Relaxed structures from a DFT study of COS adsorbed on amorphous Al2O3 with 7.2 OH per nm²

They can include metastable forms and reference structures, such as a clean host or a free molecule. Learned potentials proposed many of the starting structures, and made any amorphous part.

A slab (Al36CH14O62S), relaxed in r2SCAN+rVV10 with the first 52 atoms held:
114
Lattice="10.3634 0 0 -0.0736 10.699 0 0 0 29" pbc="T T F"
H 0.559 4.656 5
H 9.607 0.713 5.199
H 5.632 10.403 5.731
O 0.467 5.129 5.829
O 9.748 10.666 5.761
H 9.216 6.821 6.071
O 5.081 10.394 6.52
H 5.85 3.325 6.611
H 1.074 0.032 6.696
O 8.667 6.339 6.703
O 9.895 2.857 6.856
O 7.309 9.059 6.923
O 7.394 1.112 7.008
O 5.21 2.731 7.013
O 2.407 3.369 7.13
Al 9.449 4.684 7.081
Al 1.776 5.05 7.104
O 2.843 6.349 7.106
Al 8.641 10.293 7.097
O 1.708 0.529 7.281
Al 1.059 2.227 7.485
Al 5.694 1.061 7.626
O 7.882 4.029 7.639
O 9.609 8.793 7.656
Al 8.473 2.212 7.85
Al 5.698 9.097 7.78
Al 8.071 7.673 7.858
O 3.776 9.044 8.201
Al 3.864 3.176 8.336
O 0.419 4.942 8.326
O 9.387 0.712 8.424
Al 3.141 7.388 8.432
O 4.031 1.361 8.509
O 6.329 7.542 8.528
Al 2.936 10.63 8.5
O 5.972 10.427 8.972
Al 6.879 4.149 9.114
O 0.801 2.328 9.245
O 5.134 4.168 9.174
Al 10.305 8.272 9.16
O 1.593 7.613 9.329
O 9.011 7.104 9.36
O 7.605 2.534 9.503
O 2.728 4.054 9.619
Al 0.226 0.58 9.739
O 4.096 6.629 9.674
Al 0.954 4.024 9.782
O 1.936 10.629 9.955
O 7.274 5.504 10.122
Al 5.875 6.843 10.183
O 9.971 9.604 10.252
Al 4.009 4.947 10.604
Al 5.885 10.12 10.64
Al 8.892 5.933 10.7
O 10.055 4.546 10.954
Al 8.012 1.817 11.088
Al 1.989 7.268 11.082
O 9.741 1.327 11.216
O 6.37 8.449 11.191
O 4.386 10.538 11.493
O 6.886 0.552 11.576
O 2.474 5.649 11.566
O 5.235 5.97 11.62
O 0.27 7.423 11.666
Al 2.552 10.397 11.69
O 4.511 3.568 11.77
Al 10.096 9.124 11.897
O 2.734 8.534 12.061
O 7.626 3.119 12.182
O 2.302 1.43 12.319
O 8.613 5.929 12.509
O 0.877 10.226 12.539
Al 0.396 1.207 12.717
Al 3.488 2.587 12.83
Al 6.007 3.334 12.784
Al 9.676 4.365 12.812
Al 7.063 8.508 12.871
Al 5.346 0.235 13.036
O 8.815 8.617 12.956
O 0.301 2.916 13.35
Al 2.267 5.355 13.309
Al 5.128 6.141 13.323
O 5.065 1.911 13.497
O 0.548 5.515 13.537
Al 9.959 7.043 13.463
H 1.245 3.25 13.665
O 2.624 3.74 13.798
O 6.488 7.146 13.802
O 6.618 9.992 13.783
O 9.405 0.921 13.948
O 6.043 4.716 13.919
O 3.492 6.565 13.874
Al 2.855 8.332 13.932
O 3.887 9.98 13.89
Al 7.639 5.634 14.091
O 0.986 8.046 14.183
O 8.649 4.142 14.337
Al 8.036 10.649 14.662
Al 9.14 2.517 14.867
O 8.851 6.745 14.941
H 3.886 10.096 14.857
H 0.835 8.37 15.08
O 7.583 1.561 15.35
H 8.561 7.591 15.343
O 3.038 8.602 15.686
O 8.455 9.408 15.796
H 7.008 1.753 16.09
S 2.838 1.415 16.301
O 10.047 2.522 16.326
H 3.007 7.859 16.287
H 9.092 9.626 16.48
C 1.7 0.407 16.643
H 0.195 3.296 16.561
O 0.782 10.357 16.9

A slab (Al36CH14O62S), relaxed in r2SCAN+rVV10 with the first 52 atoms held:
114
Lattice="10.3634 0 0 -0.0736 10.699 0 0 0 29" pbc="T T F"
H 0.559 4.656 5
H 9.607 0.713 5.199
H 5.632 10.403 5.731
O 0.467 5.129 5.829
O 9.748 10.666 5.761
H 9.216 6.821 6.071
O 5.081 10.394 6.52
H 5.85 3.325 6.611
H 1.074 0.032 6.696
O 8.667 6.339 6.703
O 9.895 2.857 6.856
O 7.309 9.059 6.923
O 7.394 1.112 7.008
O 5.21 2.731 7.013
O 2.407 3.369 7.13
Al 9.449 4.684 7.081
Al 1.776 5.05 7.104
O 2.843 6.349 7.106
Al 8.641 10.293 7.097
O 1.708 0.529 7.281
Al 1.059 2.227 7.485
Al 5.694 1.061 7.626
O 7.882 4.029 7.639
O 9.609 8.793 7.656
Al 8.473 2.212 7.85
Al 5.698 9.097 7.78
Al 8.071 7.673 7.858
O 3.776 9.044 8.201
Al 3.864 3.176 8.336
O 0.419 4.942 8.326
O 9.387 0.712 8.424
Al 3.141 7.388 8.432
O 4.031 1.361 8.509
O 6.329 7.542 8.528
Al 2.936 10.63 8.5
O 5.972 10.427 8.972
Al 6.879 4.149 9.114
O 0.801 2.328 9.245
O 5.134 4.168 9.174
Al 10.305 8.272 9.16
O 1.593 7.613 9.329
O 9.011 7.104 9.36
O 7.605 2.534 9.503
O 2.728 4.054 9.619
Al 0.226 0.58 9.739
O 4.096 6.629 9.674
Al 0.954 4.024 9.782
O 1.936 10.629 9.955
O 7.274 5.504 10.122
Al 5.875 6.843 10.183
O 9.971 9.604 10.252
Al 4.009 4.947 10.604
Al 5.886 10.12 10.639
Al 8.89 5.933 10.699
O 10.056 4.547 10.954
Al 8.016 1.817 11.09
Al 1.992 7.27 11.082
O 9.745 1.324 11.223
O 6.373 8.45 11.191
O 4.387 10.54 11.49
O 6.886 0.553 11.576
O 2.477 5.651 11.569
O 5.236 5.971 11.619
O 0.275 7.429 11.67
Al 2.554 10.4 11.688
O 4.507 3.572 11.776
Al 10.096 9.129 11.897
O 2.739 8.535 12.059
O 7.626 3.119 12.181
O 2.305 1.432 12.315
O 8.615 5.933 12.506
O 0.882 10.223 12.538
Al 0.407 1.204 12.729
Al 3.487 2.587 12.839
Al 6.007 3.336 12.785
Al 9.678 4.366 12.81
Al 7.066 8.511 12.871
Al 5.352 0.239 13.03
O 8.817 8.62 12.958
Al 2.268 5.356 13.312
Al 5.131 6.142 13.322
O 0.298 2.916 13.354
O 5.068 1.911 13.498
O 0.548 5.514 13.536
Al 9.963 7.045 13.459
H 1.246 3.253 13.673
O 2.616 3.74 13.803
O 6.49 7.149 13.802
O 6.622 9.996 13.782
O 6.046 4.719 13.918
O 3.497 6.567 13.878
Al 2.858 8.337 13.926
O 3.902 9.973 13.889
O 9.416 0.919 13.963
Al 7.642 5.638 14.088
O 0.996 8.038 14.185
O 8.649 4.148 14.333
Al 8.035 10.656 14.663
Al 9.152 2.526 14.864
O 8.856 6.748 14.94
H 3.899 10.076 14.856
H 0.897 8.248 15.123
O 7.591 1.571 15.346
H 8.562 7.596 15.336
O 1.923 0.724 15.503
O 3.015 8.601 15.693
O 8.44 9.409 15.798
H 6.966 1.791 16.037
O 10.062 2.568 16.322
H 3.143 7.846 16.266
C 1.459 0.284 16.468
H 9.051 9.622 16.508
H 0.162 3.372 16.553
S 0.792 10.376 17.776

A slab (Al36CH14O62S), relaxed in r2SCAN+rVV10 with the first 52 atoms held:
114
Lattice="10.3634 0 0 -0.0736 10.699 0 0 0 29" pbc="T T F"
H 0.559 4.656 5
H 9.607 0.713 5.199
H 5.632 10.403 5.731
O 0.467 5.129 5.829
O 9.748 10.666 5.761
H 9.216 6.821 6.071
O 5.081 10.394 6.52
H 5.85 3.325 6.611
H 1.074 0.032 6.696
O 8.667 6.339 6.703
O 9.895 2.857 6.856
O 7.309 9.059 6.923
O 7.394 1.112 7.008
O 5.21 2.731 7.013
O 2.407 3.369 7.13
Al 9.449 4.684 7.081
Al 1.776 5.05 7.104
O 2.843 6.349 7.106
Al 8.641 10.293 7.097
O 1.708 0.529 7.281
Al 1.059 2.227 7.485
Al 5.694 1.061 7.626
O 7.882 4.029 7.639
O 9.609 8.793 7.656
Al 8.473 2.212 7.85
Al 5.698 9.097 7.78
Al 8.071 7.673 7.858
O 3.776 9.044 8.201
Al 3.864 3.176 8.336
O 0.419 4.942 8.326
O 9.387 0.712 8.424
Al 3.141 7.388 8.432
O 4.031 1.361 8.509
O 6.329 7.542 8.528
Al 2.936 10.63 8.5
O 5.972 10.427 8.972
Al 6.879 4.149 9.114
O 0.801 2.328 9.245
O 5.134 4.168 9.174
Al 10.305 8.272 9.16
O 1.593 7.613 9.329
O 9.011 7.104 9.36
O 7.605 2.534 9.503
O 2.728 4.054 9.619
Al 0.226 0.58 9.739
O 4.096 6.629 9.674
Al 0.954 4.024 9.782
O 1.936 10.629 9.955
O 7.274 5.504 10.122
Al 5.875 6.843 10.183
O 9.971 9.604 10.252
Al 4.009 4.947 10.604
Al 5.887 10.122 10.642
Al 8.892 5.935 10.7
O 10.054 4.548 10.951
Al 8.017 1.818 11.088
Al 1.988 7.268 11.083
O 9.744 1.324 11.217
O 6.375 8.449 11.19
O 4.389 10.537 11.501
O 6.89 0.554 11.574
O 2.476 5.651 11.567
O 5.234 5.971 11.621
O 0.266 7.421 11.663
Al 2.554 10.395 11.685
O 4.515 3.565 11.768
Al 10.098 9.123 11.897
O 2.733 8.534 12.062
O 7.635 3.121 12.182
O 2.314 1.423 12.329
O 8.612 5.93 12.51
O 0.881 10.225 12.532
Al 0.408 1.206 12.717
Al 3.496 2.586 12.837
Al 6.013 3.334 12.78
Al 9.674 4.363 12.808
Al 7.066 8.504 12.87
Al 5.356 0.232 13.043
O 8.818 8.623 12.968
O 0.306 2.921 13.323
Al 2.267 5.356 13.31
Al 5.126 6.141 13.325
O 5.076 1.91 13.501
O 0.547 5.514 13.535
Al 9.959 7.04 13.463
H 1.242 3.254 13.651
O 2.63 3.744 13.794
O 6.489 7.144 13.804
O 6.635 9.99 13.778
O 6.044 4.715 13.917
O 3.49 6.569 13.879
Al 2.848 8.334 13.935
O 3.924 9.956 13.907
O 9.436 0.919 13.959
Al 7.639 5.63 14.091
O 0.981 8.048 14.177
O 8.65 4.138 14.341
Al 8.06 10.639 14.652
Al 9.139 2.511 14.867
O 8.854 6.736 14.943
H 3.967 9.983 14.88
H 0.811 8.418 15.053
O 7.607 1.539 15.348
H 8.576 7.583 15.35
O 3.017 8.619 15.693
O 8.518 9.394 15.775
H 6.872 1.721 15.938
O 10.127 2.551 16.279
H 3.026 7.876 16.295
S 2.443 1.535 16.443
C 3.958 1.232 16.597
H 0.014 3.41 16.62
H 8.84 9.64 16.643
O 5.098 1.008 16.713

A slab (Al36CH14O62S), relaxed in r2SCAN+rVV10 with the first 52 atoms held:
114
Lattice="10.3634 0 0 -0.0736 10.699 0 0 0 29" pbc="T T F"
H 0.559 4.656 5
H 9.607 0.713 5.199
H 5.632 10.403 5.731
O 0.467 5.129 5.829
O 9.748 10.666 5.761
H 9.216 6.821 6.071
O 5.081 10.394 6.52
H 5.85 3.325 6.611
H 1.074 0.032 6.696
O 8.667 6.339 6.703
O 9.895 2.857 6.856
O 7.309 9.059 6.923
O 7.394 1.112 7.008
O 5.21 2.731 7.013
O 2.407 3.369 7.13
Al 9.449 4.684 7.081
Al 1.776 5.05 7.104
O 2.843 6.349 7.106
Al 8.641 10.293 7.097
O 1.708 0.529 7.281
Al 1.059 2.227 7.485
Al 5.694 1.061 7.626
O 7.882 4.029 7.639
O 9.609 8.793 7.656
Al 8.473 2.212 7.85
Al 5.698 9.097 7.78
Al 8.071 7.673 7.858
O 3.776 9.044 8.201
Al 3.864 3.176 8.336
O 0.419 4.942 8.326
O 9.387 0.712 8.424
Al 3.141 7.388 8.432
O 4.031 1.361 8.509
O 6.329 7.542 8.528
Al 2.936 10.63 8.5
O 5.972 10.427 8.972
Al 6.879 4.149 9.114
O 0.801 2.328 9.245
O 5.134 4.168 9.174
Al 10.305 8.272 9.16
O 1.593 7.613 9.329
O 9.011 7.104 9.36
O 7.605 2.534 9.503
O 2.728 4.054 9.619
Al 0.226 0.58 9.739
O 4.096 6.629 9.674
Al 0.954 4.024 9.782
O 1.936 10.629 9.955
O 7.274 5.504 10.122
Al 5.875 6.843 10.183
O 9.971 9.604 10.252
Al 4.009 4.947 10.604
Al 5.886 10.124 10.643
Al 8.893 5.933 10.7
O 10.054 4.546 10.953
Al 8.014 1.819 11.089
Al 1.988 7.267 11.083
O 9.744 1.331 11.209
O 6.372 8.449 11.186
O 4.388 10.53 11.506
O 6.89 0.553 11.576
O 2.475 5.649 11.568
O 5.233 5.972 11.622
O 0.265 7.418 11.659
Al 2.55 10.397 11.689
O 4.512 3.569 11.771
Al 10.096 9.121 11.897
O 2.73 8.534 12.067
O 7.63 3.125 12.179
O 2.307 1.427 12.323
O 8.61 5.925 12.511
O 0.875 10.228 12.534
Al 0.394 1.208 12.71
Al 3.492 2.588 12.832
Al 6.01 3.333 12.784
Al 9.671 4.358 12.81
Al 7.063 8.502 12.862
O 8.813 8.615 12.958
Al 5.339 0.23 13.05
O 0.303 2.916 13.341
Al 2.265 5.353 13.311
Al 5.124 6.142 13.326
O 5.069 1.91 13.498
O 0.546 5.512 13.534
Al 9.952 7.035 13.458
H 1.247 3.251 13.658
O 2.622 3.738 13.8
O 6.487 7.145 13.799
O 6.618 9.982 13.779
O 9.391 0.926 13.916
O 6.041 4.715 13.92
O 3.486 6.569 13.878
Al 2.838 8.336 13.939
O 3.875 9.989 13.917
Al 7.637 5.626 14.095
O 0.969 8.048 14.171
O 8.651 4.134 14.343
Al 8.04 10.652 14.645
Al 9.157 2.509 14.868
O 8.851 6.734 14.942
H 3.876 10.107 14.883
H 0.789 8.428 15.039
O 7.602 1.551 15.36
H 8.569 7.576 15.354
O 2.997 8.599 15.698
O 8.515 9.418 15.775
H 6.972 1.731 16.057
O 10.109 2.46 16.294
H 2.898 7.847 16.281
H 0.328 3.18 16.527
H 8.99 9.684 16.565
O 5.559 10.096 16.679
C 5.684 8.977 16.958
S 5.87 7.489 17.37

A slab (Al36CH14O62S), relaxed in r2SCAN+rVV10 with the first 52 atoms held:
114
Lattice="10.3634 0 0 -0.0736 10.699 0 0 0 29" pbc="T T F"
H 0.559 4.656 5
H 9.607 0.713 5.199
H 5.632 10.403 5.731
O 0.467 5.129 5.829
O 9.748 10.666 5.761
H 9.216 6.821 6.071
O 5.081 10.394 6.52
H 5.85 3.325 6.611
H 1.074 0.032 6.696
O 8.667 6.339 6.703
O 9.895 2.857 6.856
O 7.309 9.059 6.923
O 7.394 1.112 7.008
O 5.21 2.731 7.013
O 2.407 3.369 7.13
Al 9.449 4.684 7.081
Al 1.776 5.05 7.104
O 2.843 6.349 7.106
Al 8.641 10.293 7.097
O 1.708 0.529 7.281
Al 1.059 2.227 7.485
Al 5.694 1.061 7.626
O 7.882 4.029 7.639
O 9.609 8.793 7.656
Al 8.473 2.212 7.85
Al 5.698 9.097 7.78
Al 8.071 7.673 7.858
O 3.776 9.044 8.201
Al 3.864 3.176 8.336
O 0.419 4.942 8.326
O 9.387 0.712 8.424
Al 3.141 7.388 8.432
O 4.031 1.361 8.509
O 6.329 7.542 8.528
Al 2.936 10.63 8.5
O 5.972 10.427 8.972
Al 6.879 4.149 9.114
O 0.801 2.328 9.245
O 5.134 4.168 9.174
Al 10.305 8.272 9.16
O 1.593 7.613 9.329
O 9.011 7.104 9.36
O 7.605 2.534 9.503
O 2.728 4.054 9.619
Al 0.226 0.58 9.739
O 4.096 6.629 9.674
Al 0.954 4.024 9.782
O 1.936 10.629 9.955
O 7.274 5.504 10.122
Al 5.875 6.843 10.183
O 9.971 9.604 10.252
Al 4.009 4.947 10.604
Al 5.89 10.124 10.643
Al 8.89 5.944 10.703
O 10.047 4.553 10.947
Al 8.011 1.817 11.086
Al 1.986 7.258 11.085
O 9.737 1.326 11.198
O 6.37 8.45 11.195
O 4.39 10.537 11.494
O 6.892 0.555 11.573
O 2.466 5.632 11.568
O 5.235 5.967 11.62
O 0.261 7.41 11.664
Al 2.559 10.384 11.702
O 4.497 3.575 11.784
Al 10.094 9.111 11.893
O 2.734 8.519 12.067
O 7.637 3.119 12.194
O 2.294 1.434 12.316
O 8.603 5.923 12.518
O 0.876 10.216 12.529
Al 0.396 1.192 12.68
Al 3.488 2.579 12.839
Al 6.008 3.341 12.783
Al 9.654 4.379 12.794
Al 7.058 8.514 12.879
O 8.811 8.616 12.956
Al 5.324 0.233 13.053
O 0.274 2.914 13.28
Al 2.262 5.347 13.315
Al 5.125 6.144 13.326
O 5.072 1.918 13.499
O 0.543 5.511 13.534
Al 9.957 7.045 13.486
H 1.195 3.249 13.609
O 2.608 3.722 13.834
O 6.483 7.149 13.803
O 6.609 10.005 13.79
O 9.388 0.914 13.898
O 6.048 4.718 13.92
O 3.481 6.551 13.864
O 3.818 10.048 13.873
Al 2.848 8.329 13.95
Al 7.635 5.639 14.109
O 0.977 8.057 14.203
O 8.66 4.133 14.361
Al 8.049 10.629 14.671
Al 9.161 2.499 14.789
H 3.741 10.177 14.839
O 8.844 6.741 14.947
H 0.751 8.573 14.991
O 7.693 1.557 15.437
H 8.576 7.59 15.368
H 2.229 2.858 15.529
O 3.147 8.619 15.658
O 8.478 9.366 15.767
O 0.07 2.567 16.02
O 2.221 2.028 16.053
H 7.088 1.762 16.151
C 0.964 1.689 16.359
H 2.824 8.066 16.366
H 9.081 9.673 16.462
S 0.694 0.247 17.135
